Relaxed surfaces of Cs2CrInF6 (Fm-3m)

Miller indices refer to the conventional cell with roughly a = 9.1 Å. A slab's termination, or an adsorbate's site, needn't be the most stable one. Unless it was free, the lattice is the bulk crystal's, which may come from another functional.

A (111) slab (4 Cr, 8 Cs, 24 F and 4 In atoms), relaxed in r2SCAN with the first 18 atoms held:
40
Lattice="6.4427 0 0 0 11.1591 0 0 0 26.9009" pbc="T T F"
F 0 1.571 11.931
F 1.861 4.794 11.931
F 4.582 4.794 11.931
F 3.221 7.151 11.931
F 1.361 10.374 11.931
F 5.082 10.374 11.931
Cs 3.221 1.86 12.135
Cs 0 7.439 12.135
In 0 3.72 13.45
In 3.221 9.299 13.45
Cs 0 0 14.766
Cs 3.221 5.58 14.766
F 3.221 0.289 14.97
F 1.861 2.645 14.97
F 4.582 2.645 14.97
F 0 5.868 14.97
F 1.361 8.225 14.97
F 5.082 8.225 14.97
In 0 7.405 8.476
Cs 0 3.443 9.523
Cs 3.221 9.608 9.577
F 1.36 0.734 9.743
F 5.083 0.734 9.743
F 3.221 4.085 9.716
F 1.759 6.481 9.762
F 4.683 6.481 9.762
F 0 9.413 9.767
Cr 3.221 5.596 10.812
Cr 0 11.141 10.81
Cr 3.221 1.844 16.089
Cr 0 7.458 16.091
F 1.759 0.959 17.139
F 4.683 0.959 17.139
F 0 9.185 17.134
F 3.221 3.354 17.185
F 1.36 6.706 17.158
F 5.083 6.706 17.158
Cs 3.221 8.99 17.324
Cs 0 3.996 17.378
In 0 0.034 18.425

A (100) slab (6 Cr, 12 Cs, 36 F and 6 In atoms), relaxed in r2SCAN:
60
Lattice="6.4427 0 0 0 12.8854 0 0 0 30.047" pbc="T T F"
Cs 0 3.21 8.619
Cs 0 9.652 8.619
F 0 6.438 8.735
F 0 12.88 8.735
In 3.221 3.222 10.565
Cr 0 6.436 10.613
In 3.221 9.664 10.565
Cr 0 12.879 10.613
F 1.336 1.406 10.684
F 5.107 1.406 10.684
F 1.338 5.024 10.682
F 5.105 5.024 10.682
F 1.336 7.849 10.684
F 5.107 7.849 10.684
F 1.338 11.466 10.682
F 5.105 11.466 10.682
F 0 6.434 12.54
F 0 12.877 12.54
Cs 3.221 0 12.754
Cs 3.221 6.442 12.754
Cs 0 3.217 12.866
Cs 0 9.66 12.866
F 3.221 3.223 13.046
F 3.221 9.665 13.046
In 0 0 15.024
F 1.875 1.871 15.023
F 4.568 1.871 15.023
Cr 3.221 3.221 15.024
F 1.875 4.572 15.024
F 4.568 4.572 15.024
In 0 6.443 15.024
F 1.875 8.313 15.023
F 4.568 8.313 15.023
Cr 3.221 9.664 15.024
F 1.875 11.015 15.024
F 4.568 11.015 15.024
F 3.221 3.22 17.001
F 3.221 9.663 17.001
Cs 0 3.226 17.181
Cs 0 9.668 17.181
Cs 3.221 0 17.293
Cs 3.221 6.443 17.293
F 0 0.009 17.507
F 0 6.451 17.507
Cr 0 0.007 19.434
F 1.338 1.419 19.365
F 5.105 1.419 19.365
F 1.336 5.037 19.363
F 5.107 5.037 19.363
Cr 0 6.449 19.434
F 1.338 7.862 19.365
F 5.105 7.862 19.365
F 1.336 11.479 19.363
F 5.107 11.479 19.363
In 3.221 3.221 19.482
In 3.221 9.664 19.482
F 0 0.005 21.312
F 0 6.448 21.312
Cs 0 3.233 21.428
Cs 0 9.676 21.428

A (110) slab (8 Cr, 16 Cs, 48 F and 8 In atoms), relaxed in r2SCAN with the first 32 atoms held:
80
Lattice="11.1591 0 0 -3.7197 10.5209 0 0 0 28.7653" pbc="T T F"
Cr 0 0 12.772
F 9.588 1.111 12.772
Cs 3.72 1.315 12.772
In 7.439 2.63 12.772
Cs 0 3.945 12.772
F 5.291 4.15 12.772
Cr 3.72 5.26 12.772
F 2.149 6.371 12.772
Cs 7.439 6.576 12.772
In 0 7.891 12.772
Cs 3.72 9.206 12.772
F -2.149 9.41 12.772
F 0.786 1.111 14.133
F 2.934 4.15 14.133
F 4.505 6.371 14.133
F 6.654 9.41 14.133
F 6.365 1.111 14.633
F 8.514 4.15 14.633
F -1.074 6.371 14.633
F 1.074 9.41 14.633
Cr 5.58 0 15.993
F 4.008 1.111 15.993
Cs 9.299 1.315 15.993
In 1.86 2.63 15.993
Cs 5.58 3.945 15.993
F -0.289 4.15 15.993
Cr -1.86 5.26 15.993
F 7.728 6.371 15.993
Cs 1.86 6.576 15.993
In 5.58 7.891 15.993
Cs -1.86 9.206 15.993
F 3.431 9.41 15.993
F 6.39 1.146 8.452
F 8.489 4.114 8.452
F -1.05 6.407 8.452
F 1.05 9.375 8.452
Cs 9.103 1.453 9.459
Cs 5.776 3.807 9.459
Cs 1.664 6.714 9.459
Cs -1.664 9.068 9.459
Cr 5.58 0 9.695
In 1.86 2.63 9.701
Cr -1.86 5.26 9.695
In 5.58 7.891 9.701
F 3.981 1.131 9.795
F -0.261 4.13 9.795
F 7.7 6.391 9.795
F 3.459 9.39 9.795
F 6.372 1.121 11.086
F 8.506 4.14 11.086
F -1.067 6.381 11.086
F 1.067 9.4 11.086
F 0.814 1.151 11.361
F 2.905 4.109 11.361
F 4.534 6.412 11.361
F 6.625 9.37 11.361
F 6.394 1.151 17.404
F 8.485 4.109 17.404
F -1.046 6.412 17.404
F 1.046 9.37 17.404
F 0.793 1.121 17.68
F 2.927 4.14 17.68
F 4.513 6.381 17.68
F 6.647 9.4 17.68
F 9.56 1.131 18.97
F 5.318 4.13 18.97
F 2.121 6.391 18.97
F -2.121 9.39 18.97
Cr 0 0 19.07
In 7.439 2.63 19.064
Cr 3.72 5.26 19.071
In 0 7.891 19.064
Cs 3.523 1.453 19.306
Cs 0.196 3.807 19.306
Cs 7.243 6.714 19.306
Cs 3.916 9.068 19.306
F 0.81 1.146 20.313
F 2.91 4.114 20.313
F 4.53 6.406 20.313
F 6.629 9.375 20.313
